Relaxed structures: R-3m Sb2Te3(0001) on P63/mmc MoS2(0001)

4 cells of Sb2Te3(0001) on 7 of MoS2(0001), with [11-20] along [5-4-10]; the film is strained by −1.9% and −1.9% in the plane and +1.9% along its normal. The learned potential PET-MAD placed the film on the substrate, for up to three pairs of terminations. DFT then relaxed up to 6 Å on each side of the interface, with the rest of the substrate held and the rest of the film rigid, and the same atoms of each slab alone.

The strained slab of R-3m Sb2Te3(0001) alone (24 Sb and 36 Te atoms), relaxed in r2SCAN+rVV10:
60
Lattice="-1.5874 8.2483 0 -6.3495 -5.4989 0 0 0 43.2" pbc="T T F"
Te -5.513 -3.151 7.29
Te -2.337 -0.402 7.287
Te -6.309 0.973 7.29
Te -3.135 3.723 7.288
Sb -4.713 -0.858 9.016
Sb -1.541 1.892 9.015
Sb -5.509 3.266 9.017
Sb -2.335 6.014 9.016
Te -6.309 -5.441 11.028
Te -3.132 -2.691 11.029
Te -7.1 -1.315 11.027
Te -3.927 1.434 11.03
Sb -5.513 -3.15 13.036
Sb -2.338 -0.4 13.036
Sb -6.306 0.974 13.036
Sb -3.132 3.724 13.036
Te -4.719 -0.859 14.77
Te -1.544 1.891 14.77
Te -5.513 3.265 14.77
Te -2.338 6.015 14.77
Te -6.306 -5.441 17.857
Te -3.132 -2.692 17.857
Te -7.1 -1.317 17.857
Te -3.925 1.432 17.857
Sb -5.513 -3.15 19.59
Sb -2.338 -0.4 19.59
Sb -6.306 0.974 19.59
Sb -3.132 3.724 19.59
Te -4.719 -0.859 21.602
Te -1.544 1.891 21.602
Te -5.513 3.265 21.602
Te -2.338 6.015 21.602
Sb -6.306 -5.441 23.614
Sb -3.132 -2.692 23.614
Sb -7.1 -1.317 23.614
Sb -3.925 1.432 23.614
Te -5.513 -3.15 25.348
Te -2.338 -0.4 25.348
Te -6.306 0.974 25.348
Te -3.132 3.724 25.348
Te -4.719 -0.859 28.435
Te -1.544 1.891 28.435
Te -5.513 3.265 28.435
Te -2.338 6.015 28.435
Sb -6.306 -5.441 30.168
Sb -3.132 -2.692 30.168
Sb -7.1 -1.317 30.168
Sb -3.925 1.432 30.168
Te -5.512 -3.149 32.176
Te -2.337 -0.4 32.176
Te -6.306 0.975 32.176
Te -3.131 3.724 32.176
Sb -4.716 -0.856 34.186
Sb -1.542 1.893 34.186
Sb -5.51 3.268 34.186
Sb -2.335 6.017 34.186
Te -6.305 -5.443 35.913
Te -3.13 -2.693 35.913
Te -7.098 -1.319 35.913
Te -3.924 1.431 35.913
